Relaxed surfaces of DyVO4 (I41/amd)

Miller indices refer to the conventional cell with roughly a = 7.1 Å, c = 6.3 Å. A slab's termination, or an adsorbate's site, needn't be the most stable one. Unless it was free, the lattice is the bulk crystal's, which may come from another functional.

A (101) slab (6 Dy, 24 O and 6 V atoms), relaxed in r2SCAN:
36
Lattice="5.9313 0 0 -1.6567 5.6952 0 0 0 28.2802" pbc="T T F"
O 3.109 2.613 7.91
O -1.16 4.828 7.91
Dy 1.509 1.093 8.031
O 1.64 5.447 8.45
O -0.135 2.327 8.725
V 4.402 3.374 8.7
V 1.497 5.554 10.1
O 1.753 0.91 10.177
O 4.196 3.529 10.411
O 4.538 0.476 10.877
O 1.291 4.053 10.877
Dy 0.114 2.14 11.21
Dy 3.158 4.307 12.367
O 0.453 0.248 12.762
O 2.026 2.343 12.762
O 4.975 2.944 13.019
O 1.535 5.526 13.482
V 1.83 0.853 13.555
V 4.797 3.077 14.725
O 3.435 4.099 14.799
O 1.652 0.986 15.261
O 4.601 1.586 15.518
O 0.242 3.682 15.518
Dy 1.812 5.318 15.913
Dy 0.581 1.79 17.07
O 2.089 3.454 17.403
O 3.679 5.572 17.403
O 2.431 0.401 17.869
O 4.873 3.02 18.104
V 3.473 4.071 18.18
V 2.225 0.556 19.58
O 0.831 1.603 19.555
O 3.33 4.178 19.83
Dy -0.814 2.837 20.249
O 3.518 1.317 20.37
O 0.199 4.797 20.37

A (310) slab (10 Dy, 40 O and 10 V atoms), relaxed in r2SCAN:
60
Lattice="6.2693 0 0 -3.1347 11.2591 0 0 0 27.9595" pbc="T T F"
O -0.494 8.191 7.71
O 2.003 9.496 8.383
V 0.759 8.44 8.82
O 0.342 4.607 8.855
Dy 3.896 8.335 9.029
O 1.818 7.098 9.222
O 4.307 6.221 9.512
O 5.877 1.256 10.001
V -0.793 5.01 9.985
Dy 2.28 5.065 10.107
O -0.291 8.909 10.147
O 4.342 3.763 10.359
O 1.901 2.87 10.636
V 0.764 1.659 11.119
O 3.451 9.117 11.064
Dy 3.945 1.713 11.248
O 0.255 5.448 11.289
O 1.917 0.414 11.485
O 1.278 10.814 11.908
O 2.795 5.769 12.166
Dy -0.772 9.58 12.256
V 2.353 9.557 12.307
O -0.277 2.121 12.422
O 1.252 8.322 12.727
O -1.286 7.424 12.985
O 3.458 2.411 13.307
Dy 0.75 6.194 13.409
V 3.905 6.182 13.404
O 3.444 9.976 13.541
O -1.279 4.941 13.823
O 1.279 4.067 14.136
O -0.31 10.291 14.419
Dy -0.75 2.813 14.55
V 2.364 2.825 14.555
O 2.811 6.596 14.652
O 1.286 1.583 14.974
O 5.017 0.685 15.233
O 0.277 6.886 15.538
Dy -2.363 10.687 15.704
V 0.782 10.709 15.652
O 3.474 3.238 15.793
O 1.857 9.452 16.052
O -1.917 8.594 16.474
O -0.255 3.559 16.671
Dy 2.324 7.294 16.711
V -0.764 7.348 16.84
O -0.317 11.149 16.896
O 4.368 6.137 17.324
O 1.927 5.244 17.6
O 0.291 0.099 17.813
Dy 3.989 3.942 17.852
V 0.793 3.997 17.975
O 0.392 7.752 17.958
O 1.962 2.787 18.447
O 4.452 1.909 18.738
Dy 2.374 0.672 18.93
V 5.511 0.568 19.139
O -0.342 4.401 19.104
O 1.132 10.77 19.576
O 0.494 0.816 20.249

A (110) slab (6 Dy, 24 O and 6 V atoms), relaxed in r2SCAN:
36
Lattice="5.9313 0 0 -2.6179 5.3223 0 0 0 29.7812" pbc="T T F"
O 3.987 0.669 7.631
O 0.636 1.992 7.631
V -0.654 1.331 8.501
Dy 1.002 3.992 8.718
O -0.957 2.769 9.458
O 2.962 5.214 9.458
O 2.085 2.762 10.216
O -0.08 5.221 10.216
V 2.311 1.331 11.128
Dy -1.963 3.992 11.083
O 0.958 0.897 12.055
O 3.664 1.764 12.055
O -0.359 3.548 12.696
O 2.363 4.435 12.696
Dy -0.654 1.331 13.642
V 1.002 3.992 13.623
O 3.407 0.086 14.553
O 1.215 2.575 14.553
O 0.442 0.086 15.228
O 4.181 2.575 15.228
Dy 2.311 1.331 16.139
V -1.963 3.992 16.158
O 2.607 3.548 17.085
O -0.602 4.435 17.085
O 3.923 0.897 17.726
O 0.699 1.764 17.726
V -0.654 1.331 18.653
Dy 1.002 3.992 18.698
O -0.881 2.762 19.566
O 2.885 5.221 19.566
O 2.008 2.769 20.324
O -0.004 5.214 20.324
Dy -1.963 3.992 21.064
V 2.311 1.331 21.28
O 1.021 0.669 22.151
O 3.601 1.992 22.151
